Relaxed crystal structures

Sn2OBr2 (C2/m), relaxed in r2SCAN+rVV10:
{"group": "C2/m", "cell": {"a": 10.707, "b": 9.534, "c": 6.2, "beta": 111.52}, "sites": [["Sn", "4g", 0, 0.1744, 0], ["Sn", "4i", 0.2851, 0, 0.4781], ["O", "4i", 0.11, 0, 0.1868], ["Br", "8j", 0.1751, 0.191, 0.7025]]}

SnBrCl (Pnma), relaxed in r2SCAN+rVV10:
{"group": "Pnma", "cell": {"a": 7.913, "b": 4.414, "c": 9.425}, "sites": [["Sn", "4c", 0.2603, 0.25, 0.0751], ["Cl", "4c", 0.859, 0.25, 0.0693], ["Br", "4c", 0.4727, 0.25, 0.8364]]}

SnBrF (Pnma), relaxed in r2SCAN+rVV10:
{"group": "Pnma", "cell": {"a": 7.644, "b": 4.016, "c": 9.002}, "sites": [["Sn", "4c", 0.1695, 0.25, 0.1087], ["F", "4c", 0.8977, 0.25, 0.0413], ["Br", "4c", 0.4601, 0.25, 0.8182]]}

SnBrF (Pna21), relaxed in r2SCAN+rVV10:
{"group": "Pna2_1", "cell": {"a": 7.484, "b": 8.95, "c": 4.173}, "sites": [["Sn", "4a", 0.1746, 0.107, 0.28], ["F", "4a", 0.8948, 0.0404, 0.1854], ["Br", "4a", 0.4671, 0.8201, 0.1986]]}

SbOBr (Pnma), relaxed in r2SCAN+rVV10:
{"group": "Pnma", "cell": {"a": 6.506, "b": 4.131, "c": 10.51}, "sites": [["Sb", "4c", 0.1796, 0.25, 0.0609], ["O", "4c", 0.8977, 0.25, 0.9836], ["Br", "4c", 0.3922, 0.25, 0.8503]]}

SbOBr (Pbcm), relaxed in r2SCAN+rVV10:
{"group": "Pbcm", "cell": {"a": 4.507, "b": 10.592, "c": 5.922}, "sites": [["Sb", "4d", 0.0161, 0.3244, 0.25], ["O", "4c", 0.7824, 0.25, 0], ["Br", "4d", 0.7094, 0.5327, 0.25]]}

BiOBr (Pnma), relaxed in r2SCAN+rVV10:
{"group": "Pnma", "cell": {"a": 7.345, "b": 3.879, "c": 9.147}, "sites": [["Bi", "4c", 0.1749, 0.25, 0.0769], ["O", "4c", 0.8847, 0.25, 1.0385], ["Br", "4c", 0.4543, 0.25, 0.828]]}

TiSnO4 (I-4m2), relaxed in r2SCAN+rVV10:
{"group": "I-4m2", "cell": {"a": 3.847, "c": 10.16}, "sites": [["Ti", "2a", 0, 0, 0], ["Sn", "2c", 0, 0.5, 0.25], ["O", "4e", 0, 0, 0.1958], ["O", "4f", 0, 0.5, 0.0419]]}

HfOBr2 (Immm), relaxed in r2SCAN+rVV10:
{"group": "Immm", "cell": {"a": 3.931, "b": 3.851, "c": 12.925}, "sites": [["Hf", "2a", 0, 0, 0], ["O", "2b", 0.5, 0, 0], ["Br", "4j", 0, 0.5, 0.1458]]}

HfOBr2 (Imm2), relaxed in r2SCAN+rVV10:
{"group": "Imm2", "cell": {"a": 3.891, "b": 12.996, "c": 3.854}, "sites": [["Hf", "2a", 0, 0, 0.04], ["O", "2b", 0, 0.5, 0.4771], ["Br", "4d", 0, 0.1458, 0.5144]]}

AsOBr (Pbcm), relaxed in r2SCAN+rVV10:
{"group": "Pbcm", "cell": {"a": 5.234, "b": 9.823, "c": 5.364}, "sites": [["As", "4d", -0.0374, 0.3254, 0.25], ["O", "4c", 0.7818, 0.25, 0], ["Br", "4d", 0.7235, 0.5351, 0.25]]}

TiSnO4 (C2/m), relaxed in r2SCAN+rVV10:
{"group": "C2/m", "cell": {"a": 10.63, "b": 3.914, "c": 7.695, "beta": 110.86}, "sites": [["Ti", "4i", 0.1329, 0, 0.9478], ["Sn", "4i", 0.1228, 0, 0.4329], ["O", "4i", 0.3272, 0, 0.0373], ["O", "4i", 0.9208, 0, 0.846], ["O", "4i", 0.3314, 0, 0.5412], ["O", "4i", 0.9166, 0, 0.3236]]}

TiSnO4 (C2/m), relaxed in r2SCAN+rVV10:
{"group": "C2/m", "cell": {"a": 10.771, "b": 3.845, "c": 7.747, "beta": 110.61}, "sites": [["Ti", "4i", 0.1201, 0, 0.1795], ["Sn", "4i", 0.1277, 0, 0.6863], ["O", "4i", 0.3191, 0, 0.2857], ["O", "4i", 0.9227, 0, 0.0808], ["O", "4i", 0.336, 0, 0.7974], ["O", "4i", 0.9224, 0, 0.5948]]}

TiSnO4 (P2/c), relaxed in r2SCAN:
{"group": "P2/c", "cell": {"a": 4.641, "b": 5.629, "c": 5.064, "beta": 90.93}, "sites": [["Ti", "2e", 0, 0.1608, 0.25], ["Sn", "2f", 0.5, 0.6715, 0.25], ["O", "4g", 0.2214, 0.1071, 0.931], ["O", "4g", 0.2641, 0.3815, 0.4076]]}

TiSnO4 (Pc), relaxed in r2SCAN:
{"group": "Pn", "cell": {"a": 3.091, "b": 9.376, "c": 4.682, "beta": 89.95}, "sites": [["Ti", "2a", 0.045, 0.8811, 0], ["Sn", "2a", -0.0061, 0.3692, 0.0047], ["O", "2a", 0.9926, 0.0256, 0.3042], ["O", "2a", -0.0064, 0.7319, 0.707], ["O", "2a", -0.0064, 0.5282, 0.3099], ["O", "2a", 0.9928, 0.214, 0.6886]]}

Ti2SnO6 (C2/m), relaxed in r2SCAN:
{"group": "C2/m", "cell": {"a": 14.336, "b": 3.047, "c": 4.817, "beta": 90.55}, "sites": [["Ti", "4i", 0.3402, 0, 0.4919], ["Sn", "2a", 0, 0, 0], ["O", "4i", 0.1022, 0, 0.3065], ["O", "4i", 0.2225, 0, 0.6903], ["O", "4i", 0.4339, 0, 0.2001]]}

TiSnO4 (Pm), relaxed in r2SCAN:
{"group": "Pm", "cell": {"a": 6.712, "b": 6.602, "c": 3.083, "beta": 89.68}, "sites": [["Ti", "1a", 0.005, 0, 0.05], ["Ti", "1a", 0.5161, 0, 0.5134], ["Sn", "1b", 0.4838, 0.5, 0.0181], ["Sn", "1b", -0.0162, 0.5, 0.5203], ["O", "1a", 0.17, 0, 0.524], ["O", "1a", 0.7888, 0, 0.5076], ["O", "1b", 0.2874, 0.5, 0.5196], ["O", "1b", 0.6807, 0.5, 0.5169], ["O", "2c", -0.0157, 0.296, 0.02], ["O", "2c", 0.4869, 0.1863, 0.0163]]}

TiSnO4 (Pc), relaxed in r2SCAN+rVV10:
{"group": "Pn", "cell": {"a": 3.085, "b": 9.348, "c": 4.668, "beta": 89.96}, "sites": [["Ti", "2a", 0.044, 0.8812, 0], ["Sn", "2a", 0.9993, 0.369, 0.0035], ["O", "2a", 0.9989, 0.0256, 0.3043], ["O", "2a", 0.9989, 0.7322, 0.7065], ["O", "2a", 0.9991, 0.528, 0.3085], ["O", "2a", 0.9994, 0.2138, 0.6878]]}
